Relaxed structures from a DFT study of a vacancy of S in free-standing monolayer MoS2 (2H) under 4% biaxial tension

They can include metastable forms and reference structures, such as a clean host or a free molecule. Learned potentials proposed many of the starting structures, and made any amorphous part.

A slab (Mo36S71, charge +2), relaxed in r2SCAN+rVV10:
107
Lattice="19.7951 0 0 -9.8976 17.1431 0 0 0 19" pbc="T T F"
S 3.371 1.948 7.961
S 6.628 1.914 7.983
S 9.896 1.91 7.985
S 13.166 1.914 7.981
S 16.424 1.949 7.959
S -1.724 4.8 7.959
S 1.724 4.8 7.96
S 4.988 4.784 8.004
S 8.259 4.771 7.995
S 11.534 4.771 7.994
S 14.806 4.784 8.002
S -3.324 7.64 7.981
S 0 7.603 7.983
S 3.323 7.64 7.982
S 6.612 7.624 7.995
S 9.897 7.619 7.999
S 13.182 7.625 7.994
S -4.955 10.473 7.985
S -1.653 10.473 7.976
S 1.651 10.473 7.976
S 4.953 10.473 7.985
S 8.25 10.461 7.995
S 11.544 10.461 7.995
S -6.593 13.302 7.984
S -3.304 13.333 7.977
S -0.001 13.333 7.976
S 3.302 13.332 7.976
S 6.592 13.302 7.982
S 9.898 13.288 8.005
S -8.251 16.105 7.961
S 8.251 16.106 7.96
S -4.963 16.198 7.986
S -1.652 16.194 7.977
S 1.65 16.194 7.976
S 4.962 16.198 7.983
S 0 1.904 8.602
Mo 3.268 0.017 9.483
Mo 6.603 0.008 9.499
Mo 9.897 0 9.499
Mo 13.191 0.008 9.496
Mo 16.526 0.017 9.48
Mo 5.001 2.864 9.52
Mo 8.261 2.862 9.512
Mo 11.533 2.862 9.511
Mo 14.793 2.864 9.517
Mo 1.834 2.963 9.496
Mo 17.961 2.963 9.494
Mo -0.001 5.678 9.48
Mo 6.623 5.728 9.52
Mo 9.897 5.718 9.519
Mo 13.171 5.728 9.519
Mo 3.332 5.756 9.519
Mo 16.463 5.756 9.517
Mo -1.66 8.57 9.496
Mo 1.659 8.571 9.496
Mo 4.96 8.58 9.511
Mo 8.251 8.569 9.52
Mo 11.543 8.569 9.52
Mo 14.834 8.579 9.511
Mo -3.3 11.428 9.499
Mo -0.001 11.425 9.493
Mo 3.299 11.428 9.498
Mo 6.596 11.414 9.512
Mo 9.897 11.399 9.521
Mo 13.198 11.414 9.513
Mo 8.228 14.236 9.519
Mo 11.567 14.235 9.52
Mo -4.955 14.277 9.499
Mo -1.653 14.287 9.494
Mo 1.652 14.287 9.493
Mo 4.953 14.277 9.497
Mo 9.897 16.929 9.496
S 3.337 1.919 11.026
S 6.633 1.9 11.034
S 9.898 1.897 11.029
S 13.162 1.9 11.031
S 16.457 1.919 11.023
S -1.682 4.786 11.023
S 1.681 4.787 11.024
S 4.982 4.781 11.033
S 8.261 4.764 11.041
S 11.534 4.764 11.04
S 14.812 4.781 11.031
S -3.313 7.65 11.031
S -0.001 7.595 10.997
S 6.606 7.629 11.041
S 9.897 7.618 11.041
S 13.188 7.628 11.04
S 3.312 7.651 11.032
S -4.943 10.479 11.03
S -1.647 10.474 11.016
S 1.646 10.475 11.015
S 4.942 10.48 11.029
S 8.242 10.464 11.041
S 11.551 10.463 11.041
S -6.578 13.305 11.034
S -3.299 13.335 11.017
S -0.001 13.333 11.01
S 3.298 13.336 11.015
S 6.576 13.306 11.033
S 9.897 13.294 11.033
S -8.242 16.15 11.026
S -4.97 16.202 11
S -1.652 16.188 11.017
S 1.651 16.188 11.015
S 4.969 16.202 10.998
S 8.241 16.15 11.024

A slab (Mo36S71, charge +2, net moment 2 μB), relaxed in r2SCAN+rVV10:
107
Lattice="19.7951 0 0 -9.8976 17.1431 0 0 0 19" pbc="T T F"
S 3.403 1.909 7.946
S 16.389 1.905 7.943
S 6.64 1.903 7.99
S 9.896 1.905 7.997
S 13.153 1.902 7.987
S -1.695 4.844 7.958
S 1.697 4.842 7.961
S 4.984 4.779 8.005
S 8.26 4.768 8.006
S 11.535 4.769 8.004
S 14.811 4.78 8.001
S 0 7.633 8.001
S 6.611 7.626 8.011
S 9.897 7.621 8.016
S 13.183 7.627 8.009
S -3.321 7.652 7.994
S 3.32 7.651 7.995
S -4.957 10.479 8.009
S -1.653 10.483 8
S 1.652 10.483 8
S 4.955 10.478 8.009
S 8.251 10.467 8.019
S 11.543 10.467 8.019
S -6.596 13.308 8.009
S -3.303 13.331 8.001
S -0.002 13.333 7.999
S 3.3 13.33 8
S 6.594 13.306 8.007
S 9.897 13.297 8.028
S -8.247 16.112 7.98
S 8.244 16.112 7.98
S -4.951 16.184 8
S -1.649 16.187 7.994
S 1.645 16.187 7.993
S 4.948 16.182 7.998
S 0 1.915 8.56
Mo 1.865 2.949 9.435
Mo 17.927 2.951 9.43
Mo 3.289 0.006 9.497
Mo 6.607 0.003 9.51
Mo 13.185 0.002 9.508
Mo 16.503 0.004 9.495
Mo 5.006 2.851 9.511
Mo 8.262 2.859 9.52
Mo 11.532 2.859 9.518
Mo 14.787 2.85 9.507
Mo 0.001 5.721 9.5
Mo 6.618 5.723 9.524
Mo 9.897 5.715 9.528
Mo 13.177 5.723 9.521
Mo -3.324 5.758 9.509
Mo 3.325 5.757 9.512
Mo -1.66 8.581 9.514
Mo 1.659 8.581 9.515
Mo 4.959 8.58 9.526
Mo 8.25 8.569 9.535
Mo 11.544 8.569 9.534
Mo 14.835 8.58 9.525
Mo -3.301 11.431 9.522
Mo -0.001 11.43 9.517
Mo 3.299 11.43 9.521
Mo 6.597 11.417 9.533
Mo 9.897 11.406 9.543
Mo 13.197 11.418 9.534
Mo 8.228 14.246 9.54
Mo 11.565 14.247 9.541
Mo -4.951 14.275 9.519
Mo -1.652 14.287 9.514
Mo 1.649 14.286 9.513
Mo 4.948 14.274 9.517
Mo 9.898 16.958 9.505
Mo -0.001 17.141 9.512
S 3.335 1.914 11.025
S 6.627 1.9 11.037
S 9.897 1.898 11.036
S 13.167 1.9 11.035
S 16.457 1.914 11.021
S -1.68 4.767 11.009
S 1.679 4.768 11.011
S 4.967 4.769 11.025
S 8.255 4.761 11.043
S 11.541 4.76 11.042
S 14.828 4.767 11.022
S -3.31 7.639 11.039
S 0 7.617 11.018
S 3.309 7.64 11.04
S 6.603 7.619 11.048
S 13.192 7.618 11.047
S -4.944 10.476 11.046
S -1.649 10.479 11.036
S 1.647 10.479 11.036
S 4.943 10.477 11.046
S -3.297 13.336 11.036
S -0.001 13.336 11.03
S 3.295 13.336 11.035
S -8.242 16.173 11.035
S -4.959 16.199 11.016
S -1.651 16.19 11.031
S 1.648 16.189 11.029
S 4.955 16.197 11.014
S 8.238 16.171 11.033
S 9.897 7.614 11.05
S 8.243 10.464 11.057
S 11.551 10.464 11.057
S -6.581 13.313 11.052
S 6.578 13.313 11.051
S 9.896 13.307 11.051

A slab (Mo36S71), relaxed in r2SCAN+rVV10:
107
Lattice="19.7951 0 0 -9.8976 17.1431 0 0 0 19" pbc="T T F"
S 0 1.905 8.002
S 3.286 1.927 7.967
S 6.592 1.91 7.998
S 9.897 1.907 7.999
S 13.203 1.909 7.995
S 16.51 1.928 7.964
S -1.663 4.738 7.963
S 1.663 4.736 7.965
S 4.948 4.76 8.002
S 8.246 4.761 8.002
S 11.548 4.761 8
S 14.847 4.761 7.998
S -3.302 7.611 7.994
S 0 7.608 7.987
S 3.301 7.609 7.996
S 6.598 7.617 8.002
S 9.897 7.619 8.001
S 13.196 7.618 8
S -4.952 10.475 7.998
S -1.651 10.472 7.992
S 1.651 10.472 7.993
S 4.951 10.474 7.999
S 8.249 10.477 8.002
S 11.546 10.478 8.001
S -6.607 13.336 7.997
S -3.304 13.334 7.994
S 0 13.333 7.993
S 3.304 13.333 7.993
S 6.607 13.336 7.997
S 9.897 13.335 8.001
S -8.275 16.191 7.968
S -4.957 16.196 7.989
S -1.652 16.193 7.994
S 1.652 16.193 7.993
S 4.959 16.195 7.988
S 8.277 16.192 7.966
Mo 0.001 0.021 9.477
Mo 3.268 0.018 9.486
Mo 6.591 0.004 9.51
Mo 9.898 0 9.513
Mo 13.205 0.004 9.509
Mo 16.529 0.018 9.484
Mo -1.635 2.848 9.475
Mo 1.633 2.846 9.476
Mo 4.935 2.858 9.515
Mo 8.244 2.856 9.518
Mo 11.552 2.856 9.516
Mo 14.86 2.858 9.511
Mo -0.001 5.676 9.483
Mo 3.293 5.701 9.513
Mo 6.595 5.712 9.52
Mo 9.897 5.713 9.519
Mo 13.199 5.712 9.518
Mo 16.501 5.702 9.51
Mo -4.947 8.568 9.515
Mo -1.65 8.562 9.507
Mo 1.649 8.561 9.508
Mo 4.946 8.568 9.517
Mo 8.247 8.572 9.519
Mo 11.547 8.571 9.518
Mo -6.6 11.432 9.517
Mo -3.3 11.427 9.512
Mo 0 11.425 9.509
Mo 3.3 11.428 9.512
Mo 6.6 11.432 9.517
Mo 9.897 11.432 9.52
Mo -8.256 14.297 9.514
Mo -4.957 14.29 9.51
Mo -1.652 14.287 9.51
Mo 1.652 14.286 9.51
Mo 4.957 14.29 9.509
Mo 8.256 14.298 9.514
S 3.236 1.9 11.01
S 6.587 1.902 11.033
S 9.899 1.902 11.033
S 13.21 1.902 11.03
S 16.558 1.899 11.007
S -1.615 4.71 11.006
S 1.611 4.709 11.007
S 4.941 4.758 11.036
S 8.246 4.759 11.037
S 11.549 4.759 11.036
S 14.854 4.758 11.032
S -3.291 7.609 11.029
S -0.001 7.589 11.012
S 3.29 7.609 11.031
S 6.595 7.619 11.037
S 9.898 7.618 11.037
S 13.2 7.618 11.035
S -4.947 10.476 11.032
S -1.648 10.469 11.026
S 1.648 10.469 11.026
S 4.946 10.477 11.033
S 8.246 10.479 11.037
S 11.549 10.478 11.036
S -6.603 13.345 11.032
S -3.303 13.337 11.027
S 0 13.332 11.026
S 3.304 13.337 11.027
S 6.602 13.345 11.032
S 9.897 13.342 11.036
S -8.274 16.248 11.009
S -4.973 16.205 11.015
S -1.654 16.191 11.028
S 1.657 16.191 11.027
S 4.975 16.205 11.013
S 8.276 16.25 11.008

A slab (Mo36S71, net moment 2 μB), relaxed in r2SCAN+rVV10:
107
Lattice="19.7951 0 0 -9.8976 17.1431 0 0 0 19" pbc="T T F"
S 3.363 1.9 7.943
S 16.431 1.9 7.943
S 6.621 1.901 7.995
S 9.897 1.902 8.004
S 13.173 1.901 7.995
S -1.671 4.816 7.965
S 1.671 4.815 7.965
S 4.964 4.769 8.005
S 8.253 4.763 8.01
S 11.542 4.763 8.009
S 14.831 4.77 8.005
S -3.309 7.639 8.004
S 0 7.633 8.008
S 3.308 7.638 8.005
S 6.603 7.622 8.015
S 9.897 7.619 8.018
S 13.191 7.623 8.014
S -4.952 10.478 8.015
S -1.651 10.483 8.009
S 1.651 10.483 8.01
S 4.952 10.478 8.015
S 8.25 10.471 8.02
S 11.545 10.471 8.02
S -6.601 13.321 8.011
S -3.3 13.331 8.006
S 0 13.333 8.007
S 3.3 13.331 8.007
S 6.6 13.321 8.011
S 9.897 13.315 8.023
S -8.261 16.148 7.977
S 8.26 16.148 7.977
S -4.949 16.183 7.999
S -1.648 16.187 8.001
S 1.647 16.187 8.001
S 4.949 16.183 7.999
S -0.001 1.915 8.204
Mo 1.782 2.9 9.434
Mo 18.012 2.9 9.434
Mo 3.283 0.003 9.495
Mo 6.602 0.001 9.516
Mo 13.193 0 9.516
Mo 16.512 0.003 9.495
Mo 4.973 2.846 9.51
Mo 14.822 2.846 9.509
Mo 8.254 2.854 9.524
Mo 11.542 2.854 9.524
Mo -3.308 5.734 9.515
Mo 0 5.718 9.51
Mo 3.308 5.733 9.515
Mo 6.606 5.715 9.527
Mo 9.897 5.712 9.531
Mo 13.189 5.715 9.527
Mo -4.952 8.576 9.531
Mo -1.654 8.58 9.525
Mo 1.653 8.58 9.525
Mo 4.952 8.575 9.532
Mo 8.248 8.569 9.537
Mo 11.546 8.569 9.537
Mo -3.3 11.432 9.529
Mo 0 11.432 9.528
Mo 3.299 11.432 9.53
Mo 6.599 11.426 9.536
Mo 9.898 11.419 9.541
Mo 13.196 11.426 9.536
Mo -4.951 14.281 9.522
Mo -1.651 14.287 9.523
Mo 1.651 14.287 9.523
Mo 4.951 14.281 9.523
Mo 8.243 14.273 9.535
Mo 11.552 14.272 9.535
Mo 0 17.14 9.521
Mo 9.898 17.064 9.489
S 3.295 1.902 11.017
S 6.605 1.899 11.039
S 9.898 1.898 11.042
S 13.189 1.899 11.039
S 16.5 1.902 11.018
S -1.653 4.738 11.008
S 1.653 4.738 11.009
S 4.951 4.757 11.03
S 8.249 4.757 11.047
S 11.546 4.757 11.047
S 14.844 4.757 11.03
S -3.3 7.624 11.045
S 0 7.617 11.034
S 3.3 7.624 11.045
S -1.649 10.48 11.047
S 1.649 10.48 11.047
S -3.3 13.338 11.044
S 0 13.338 11.042
S 3.3 13.339 11.044
S -8.26 16.211 11.023
S -4.965 16.198 11.022
S -1.653 16.191 11.039
S 1.652 16.191 11.039
S 4.964 16.198 11.022
S 8.259 16.211 11.024
S 6.598 7.615 11.051
S 9.897 7.614 11.053
S 13.197 7.615 11.051
S -4.946 10.478 11.051
S 4.946 10.478 11.051
S 8.245 10.471 11.057
S 11.55 10.47 11.057
S -6.592 13.331 11.051
S 6.591 13.331 11.051
S 9.897 13.326 11.053

A slab (Mo36S71, net moment 4 μB), relaxed in r2SCAN+rVV10:
107
Lattice="19.7951 0 0 -9.8976 17.1431 0 0 0 19" pbc="T T F"
S 3.376 1.882 7.953
S 6.629 1.898 7.999
S 9.898 1.901 8.009
S 13.167 1.898 7.999
S 16.421 1.883 7.952
S -1.668 4.839 7.952
S 1.669 4.839 7.953
S 4.963 4.769 8.002
S 8.254 4.763 8.008
S 11.542 4.763 8.008
S 14.832 4.77 8.001
S -3.308 7.649 7.998
S 3.309 7.649 7.998
S 6.603 7.623 8.008
S 9.898 7.619 8.01
S 13.193 7.623 8.007
S 0 7.653 8.003
S -4.946 10.478 8.008
S -1.649 10.49 8.006
S 1.649 10.49 8.006
S 4.946 10.478 8.008
S 8.247 10.471 8.008
S 11.549 10.471 8.008
S -6.576 13.311 7.999
S -3.287 13.328 8.006
S 0 13.333 8.01
S 3.287 13.327 8.006
S 6.577 13.311 7.998
S 9.898 13.317 8.002
S -8.191 16.136 7.953
S 8.191 16.136 7.953
S -4.919 16.174 8.004
S -1.638 16.183 8.007
S 1.638 16.183 8.006
S 4.919 16.174 8.003
S 0 1.904 8.189
Mo 1.774 2.928 9.41
Mo 18.023 2.928 9.41
Mo 9.898 17 9.41
Mo 4.976 2.845 9.508
Mo 14.82 2.846 9.506
Mo 8.256 2.856 9.526
Mo 11.54 2.856 9.525
Mo -3.302 5.744 9.506
Mo 0 5.739 9.501
Mo 3.303 5.743 9.507
Mo 6.604 5.717 9.522
Mo 9.898 5.715 9.527
Mo 13.192 5.717 9.521
Mo -4.951 8.579 9.524
Mo -1.654 8.59 9.519
Mo 1.655 8.59 9.52
Mo 4.952 8.578 9.525
Mo 8.249 8.571 9.527
Mo 11.547 8.571 9.526
Mo -6.593 11.423 9.525
Mo -3.294 11.431 9.527
Mo 0 11.434 9.527
Mo 3.295 11.431 9.527
Mo 6.594 11.423 9.525
Mo 9.898 11.423 9.521
Mo -8.224 14.268 9.507
Mo -4.935 14.272 9.521
Mo -1.645 14.283 9.528
Mo 1.645 14.283 9.527
Mo 4.935 14.272 9.52
Mo 8.225 14.268 9.506
Mo -6.578 17.131 9.502
Mo -3.28 17.138 9.521
Mo 0 17.138 9.528
Mo 3.281 17.138 9.52
Mo 6.578 17.131 9.501
S 3.29 1.906 10.997
S 6.609 1.9 11.038
S 9.899 1.902 11.045
S 13.187 1.9 11.037
S 16.505 1.906 10.996
S -1.646 4.754 10.995
S 1.646 4.754 10.996
S 4.946 4.76 11.02
S 8.249 4.763 11.043
S 11.548 4.763 11.042
S 14.85 4.76 11.02
S -3.3 7.63 11.036
S 0 7.631 11.025
S 3.301 7.631 11.037
S 6.599 7.619 11.042
S 9.898 7.619 11.044
S 13.196 7.619 11.042
S -4.946 10.477 11.044
S -1.648 10.483 11.046
S 1.649 10.482 11.046
S 4.947 10.477 11.044
S 8.249 10.476 11.042
S 11.547 10.476 11.042
S -6.589 13.327 11.037
S -3.293 13.331 11.046
S 0.001 13.333 11.048
S 3.293 13.331 11.046
S 6.589 13.326 11.037
S 9.898 13.337 11.02
S -8.254 16.197 10.996
S -4.938 16.185 11.026
S -1.644 16.186 11.047
S 1.645 16.186 11.046
S 4.939 16.185 11.025
S 8.253 16.198 10.996

A slab (Mo36S71, charge +1, net moment 1 μB), relaxed in r2SCAN+rVV10:
107
Lattice="19.7951 0 0 -9.8976 17.1431 0 0 0 19" pbc="T T F"
S 0 1.905 7.998
S 3.287 1.929 7.96
S 6.593 1.911 7.996
S 9.897 1.909 8
S 13.202 1.911 7.996
S 16.508 1.929 7.96
S -1.665 4.739 7.96
S 1.664 4.739 7.96
S 4.95 4.762 8.001
S 8.247 4.763 8.006
S 11.547 4.763 8.006
S 14.845 4.762 8.001
S -3.303 7.611 7.996
S 0 7.608 7.986
S 3.302 7.611 7.996
S 6.6 7.618 8.006
S 9.897 7.619 8.009
S 13.195 7.618 8.006
S -4.953 10.474 8
S -1.652 10.472 7.992
S 1.652 10.472 7.992
S 4.952 10.474 8
S 8.25 10.475 8.006
S 11.545 10.475 8.006
S -6.607 13.334 7.996
S -3.304 13.333 7.991
S 0 13.333 7.99
S 3.304 13.333 7.992
S 6.607 13.334 7.996
S 9.898 13.332 8.001
S -8.275 16.189 7.96
S -4.958 16.196 7.985
S -1.652 16.194 7.991
S 1.652 16.194 7.992
S 4.958 16.196 7.986
S 8.275 16.189 7.96
Mo 0 0.017 9.47
Mo 3.267 0.018 9.478
Mo 6.59 0.004 9.505
Mo 9.897 0 9.509
Mo 13.205 0.004 9.505
Mo 16.528 0.018 9.479
Mo -1.635 2.848 9.47
Mo 1.635 2.848 9.47
Mo 4.935 2.857 9.51
Mo 8.244 2.856 9.517
Mo 11.551 2.856 9.518
Mo 14.86 2.857 9.51
Mo -3.293 5.702 9.51
Mo 0 5.677 9.479
Mo 3.292 5.702 9.51
Mo 6.595 5.712 9.522
Mo 9.897 5.713 9.524
Mo 13.2 5.712 9.522
Mo -4.946 8.568 9.518
Mo -1.649 8.562 9.505
Mo 1.649 8.562 9.505
Mo 4.946 8.568 9.518
Mo 8.247 8.572 9.524
Mo 11.548 8.572 9.524
Mo -6.6 11.432 9.518
Mo -3.3 11.428 9.509
Mo 0 11.426 9.505
Mo 3.3 11.428 9.509
Mo 6.6 11.432 9.518
Mo 9.898 11.432 9.522
Mo -8.255 14.298 9.51
Mo -4.956 14.291 9.505
Mo -1.652 14.287 9.505
Mo 1.652 14.287 9.505
Mo 4.956 14.291 9.505
Mo 8.255 14.297 9.51
S 3.234 1.898 10.999
S 6.585 1.9 11.026
S 9.897 1.9 11.03
S 13.21 1.9 11.026
S 16.561 1.898 10.999
S -1.612 4.708 10.999
S 1.611 4.708 10.999
S 4.938 4.756 11.03
S 8.245 4.757 11.038
S 11.55 4.757 11.038
S 14.857 4.756 11.03
S -3.289 7.609 11.027
S 0 7.589 11.008
S 3.289 7.609 11.026
S 6.593 7.618 11.038
S 9.897 7.619 11.04
S 13.202 7.618 11.038
S -4.945 10.478 11.03
S -1.647 10.47 11.022
S 1.647 10.471 11.022
S 4.945 10.478 11.03
S 8.246 10.481 11.038
S 11.549 10.481 11.038
S -6.601 13.347 11.026
S -3.303 13.338 11.021
S 0 13.333 11.02
S 3.303 13.338 11.022
S 6.601 13.347 11.026
S 9.898 13.345 11.03
S -4.974 16.205 11.008
S -1.656 16.191 11.021
S 1.656 16.191 11.022
S 4.974 16.205 11.008
S -8.275 16.25 10.999
S 8.275 16.25 10.999

A slab (Mo36S71, charge +1, net moment 1 μB), relaxed in r2SCAN+rVV10:
107
Lattice="19.7951 0 0 -9.8976 17.1431 0 0 0 19" pbc="T T F"
S -1.704 4.856 7.946
S -8.194 16.096 7.944
S 3.376 1.93 7.971
S 6.629 1.909 8.003
S 9.894 1.905 8.008
S 13.154 1.903 7.996
S 16.396 1.899 7.961
S 1.71 4.816 7.972
S 4.98 4.78 8.019
S 8.256 4.768 8.014
S 11.534 4.767 8.01
S 14.812 4.783 8.005
S 0.004 7.631 8
S 3.318 7.643 8.003
S 6.608 7.623 8.014
S 9.896 7.618 8.014
S 13.186 7.626 8.007
S -3.319 7.659 7.993
S -4.947 10.476 8.003
S -1.649 10.483 8
S 1.65 10.48 8.003
S 4.947 10.472 8.009
S 8.246 10.462 8.009
S 11.548 10.462 8.007
S -6.573 13.296 7.992
S -3.292 13.33 8
S -0.001 13.333 8.006
S 3.29 13.327 8.004
S 6.575 13.297 7.996
S 9.898 13.292 8.004
S 8.193 16.106 7.961
S -4.937 16.188 7.999
S -1.645 16.189 8.002
S 1.64 16.186 8.004
S 4.929 16.179 8.004
S -0.009 1.899 8.563
Mo 17.953 2.997 9.43
Mo 9.923 16.906 9.429
Mo 3.296 0.004 9.494
Mo 6.61 0.004 9.519
Mo 13.179 0.001 9.52
Mo 4.994 2.858 9.53
Mo 8.258 2.861 9.532
Mo 11.533 2.86 9.528
Mo 14.793 2.856 9.513
Mo 1.817 2.954 9.486
Mo 0.002 5.709 9.495
Mo 6.617 5.724 9.536
Mo 9.897 5.717 9.534
Mo 13.178 5.726 9.526
Mo -3.322 5.767 9.512
Mo 3.323 5.753 9.531
Mo -4.957 8.583 9.525
Mo -1.659 8.582 9.516
Mo 1.659 8.579 9.52
Mo 4.957 8.578 9.532
Mo 8.25 8.57 9.534
Mo 11.545 8.57 9.531
Mo -3.297 11.43 9.523
Mo -0.001 11.428 9.523
Mo 3.296 11.427 9.527
Mo 6.594 11.414 9.528
Mo 9.899 11.406 9.525
Mo 13.203 11.415 9.525
Mo -8.214 14.239 9.511
Mo 8.22 14.239 9.512
Mo -4.944 14.273 9.515
Mo -1.65 14.285 9.523
Mo 1.646 14.284 9.525
Mo 4.941 14.27 9.52
Mo -0.003 17.141 9.527
Mo 6.587 17.136 9.502
S 3.323 1.911 11.031
S 6.624 1.9 11.05
S 9.897 1.901 11.05
S 13.171 1.903 11.045
S 16.472 1.927 11.01
S -1.675 4.789 11.023
S 1.667 4.779 11.031
S 4.97 4.773 11.045
S 14.83 4.773 11.028
S -3.31 7.645 11.043
S 0 7.609 11.018
S 13.192 7.624 11.049
S -4.945 10.479 11.046
S -1.649 10.477 11.042
S 1.646 10.476 11.045
S 11.549 10.469 11.048
S -6.582 13.311 11.042
S -3.299 13.334 11.041
S -0.003 13.332 11.043
S 3.294 13.331 11.045
S 6.584 13.312 11.044
S 9.9 13.313 11.026
S -8.237 16.154 11.021
S -4.957 16.195 11.017
S -1.651 16.188 11.044
S 1.645 16.188 11.045
S 4.947 16.189 11.024
S 8.255 16.158 11.009
S 8.258 4.764 11.056
S 11.542 4.765 11.051
S 3.309 7.643 11.051
S 6.606 7.626 11.056
S 9.899 7.62 11.053
S 4.945 10.477 11.05
S 8.248 10.47 11.05

A slab (Mo36S71, charge +1, net moment 3 μB), relaxed in r2SCAN+rVV10:
107
Lattice="19.7951 0 0 -9.8976 17.1431 0 0 0 19" pbc="T T F"
S 3.366 1.901 7.946
S 16.428 1.9 7.944
S 6.624 1.901 7.995
S 9.897 1.903 8.003
S 13.17 1.901 7.994
S -1.67 4.814 7.964
S 1.671 4.814 7.965
S 4.966 4.769 8.005
S 8.254 4.764 8.009
S 11.541 4.764 8.008
S 14.829 4.77 8.003
S -3.31 7.638 8.003
S 0 7.635 8.007
S 3.31 7.638 8.004
S 6.605 7.623 8.014
S 9.897 7.62 8.017
S 13.19 7.623 8.013
S -4.954 10.479 8.014
S -1.652 10.484 8.008
S 1.652 10.484 8.008
S 4.954 10.479 8.015
S 8.251 10.473 8.021
S 11.544 10.473 8.021
S -6.603 13.323 8.014
S -3.302 13.332 8.007
S -0.001 13.334 8.006
S 3.301 13.331 8.006
S 6.602 13.322 8.013
S 9.897 13.315 8.026
S -8.265 16.15 7.981
S 8.264 16.149 7.98
S -4.95 16.182 8
S -1.648 16.187 8.001
S 1.646 16.186 8
S 4.948 16.182 7.999
S 0 1.913 8.203
Mo 1.781 2.895 9.432
Mo 18.013 2.894 9.43
Mo 3.285 0.006 9.495
Mo 6.602 0 9.514
Mo 13.192 0 9.513
Mo 16.509 0.006 9.494
Mo 4.977 2.847 9.508
Mo 14.818 2.847 9.506
Mo 8.255 2.855 9.522
Mo 11.54 2.855 9.521
Mo -3.306 5.731 9.511
Mo 0 5.719 9.506
Mo 3.306 5.731 9.512
Mo 6.606 5.715 9.525
Mo 9.898 5.713 9.529
Mo 13.189 5.715 9.523
Mo -1.654 8.58 9.521
Mo 1.654 8.58 9.522
Mo 4.953 8.575 9.53
Mo 8.249 8.57 9.536
Mo 11.546 8.57 9.535
Mo 14.842 8.576 9.529
Mo -3.299 11.432 9.527
Mo 0 11.432 9.525
Mo 3.299 11.432 9.528
Mo 6.599 11.426 9.535
Mo 9.897 11.42 9.542
Mo 13.196 11.426 9.535
Mo -4.951 14.281 9.523
Mo -1.651 14.287 9.521
Mo 1.65 14.287 9.521
Mo 4.95 14.281 9.522
Mo 8.244 14.274 9.538
Mo 11.551 14.274 9.539
Mo 0 17.14 9.519
Mo 9.897 17.068 9.498
S 3.297 1.903 11.014
S 6.608 1.899 11.035
S 9.898 1.898 11.039
S 13.187 1.899 11.034
S 16.496 1.903 11.012
S -1.652 4.735 11.001
S 1.652 4.736 11.002
S 4.952 4.757 11.026
S 8.25 4.758 11.043
S 11.546 4.758 11.042
S 14.843 4.757 11.024
S -3.3 7.623 11.039
S 0 7.617 11.027
S 3.3 7.624 11.04
S 6.598 7.615 11.048
S 13.197 7.615 11.047
S -4.946 10.477 11.047
S -1.649 10.48 11.042
S 1.649 10.481 11.043
S 4.946 10.477 11.048
S -6.59 13.33 11.049
S -3.299 13.338 11.041
S 0 13.338 11.039
S 3.298 13.338 11.041
S 6.589 13.33 11.049
S -8.259 16.214 11.021
S -4.962 16.198 11.021
S -1.652 16.191 11.036
S 1.651 16.191 11.035
S 4.962 16.198 11.02
S 8.257 16.214 11.021
S 9.898 7.614 11.05
S 8.245 10.47 11.056
S 11.55 10.47 11.056
S 9.897 13.325 11.053

A slab (Mo36S71, charge +1, net moment 5 μB), relaxed in r2SCAN+rVV10:
107
Lattice="19.7951 0 0 -9.8976 17.1431 0 0 0 19" pbc="T T F"
S 3.38 1.874 7.953
S 6.627 1.895 7.998
S 9.898 1.901 8.011
S 13.168 1.895 8
S 16.415 1.874 7.955
S -1.664 4.846 7.955
S 1.663 4.846 7.954
S 4.958 4.767 8.001
S 8.251 4.762 8.01
S 11.544 4.762 8.01
S 14.835 4.768 8.001
S -3.306 7.647 7.999
S 3.304 7.647 7.999
S 6.599 7.621 8.01
S 9.897 7.619 8.014
S 13.194 7.621 8.01
S -0.001 7.656 8.004
S -4.947 10.477 8.011
S -1.65 10.488 8.01
S 1.648 10.488 8.01
S 4.945 10.477 8.011
S 8.245 10.473 8.01
S 11.548 10.473 8.01
S -6.577 13.313 7.999
S -3.289 13.327 8.01
S -0.001 13.332 8.015
S 3.287 13.327 8.01
S 6.575 13.313 7.999
S 9.896 13.321 8.001
S -8.183 16.136 7.953
S 8.18 16.136 7.954
S -4.917 16.171 8.003
S -1.64 16.183 8.01
S 1.638 16.183 8.01
S 4.914 16.171 8.004
S -0.001 1.904 8.198
Mo 1.777 2.929 9.408
Mo 18.019 2.93 9.408
Mo 9.897 16.996 9.408
Mo 4.976 2.844 9.507
Mo 14.818 2.845 9.507
Mo 8.254 2.856 9.524
Mo 11.541 2.856 9.525
Mo -3.304 5.743 9.508
Mo 0 5.744 9.504
Mo 3.302 5.743 9.507
Mo 6.601 5.715 9.52
Mo 9.897 5.714 9.526
Mo 13.193 5.716 9.521
Mo -4.952 8.576 9.525
Mo -1.656 8.588 9.522
Mo 1.654 8.588 9.522
Mo 4.95 8.576 9.525
Mo 8.247 8.571 9.526
Mo 11.547 8.571 9.526
Mo -6.596 11.423 9.524
Mo -3.299 11.429 9.529
Mo -0.001 11.431 9.53
Mo 3.296 11.429 9.53
Mo 6.593 11.423 9.525
Mo 9.897 11.425 9.52
Mo -8.225 14.268 9.506
Mo -4.937 14.272 9.522
Mo -1.648 14.283 9.53
Mo 1.645 14.283 9.53
Mo 4.934 14.272 9.522
Mo 8.223 14.268 9.507
Mo -6.573 17.128 9.503
Mo -3.282 17.138 9.521
Mo -0.001 17.14 9.529
Mo 3.28 17.138 9.522
Mo 6.57 17.127 9.504
S 3.295 1.901 10.996
S 6.607 1.899 11.038
S 9.897 1.904 11.043
S 13.186 1.9 11.038
S 16.499 1.902 10.996
S -1.646 4.759 10.996
S 1.645 4.758 10.996
S 4.941 4.757 11.02
S 8.245 4.761 11.039
S 11.549 4.762 11.039
S 14.852 4.758 11.021
S -3.302 7.628 11.038
S -0.001 7.634 11.03
S 3.299 7.628 11.038
S 6.596 7.616 11.039
S 9.897 7.619 11.039
S 13.197 7.617 11.039
S -4.95 10.476 11.043
S -1.651 10.481 11.046
S 1.649 10.48 11.047
S 4.947 10.476 11.043
S 8.248 10.478 11.038
S 11.545 10.478 11.039
S -6.591 13.327 11.038
S -3.296 13.33 11.046
S -0.001 13.332 11.047
S 3.293 13.33 11.047
S 6.589 13.327 11.038
S 9.897 13.341 11.02
S -8.25 16.194 10.995
S -4.936 16.182 11.028
S -1.646 16.188 11.046
S 1.643 16.187 11.046
S 4.933 16.181 11.03
S 8.247 16.195 10.996
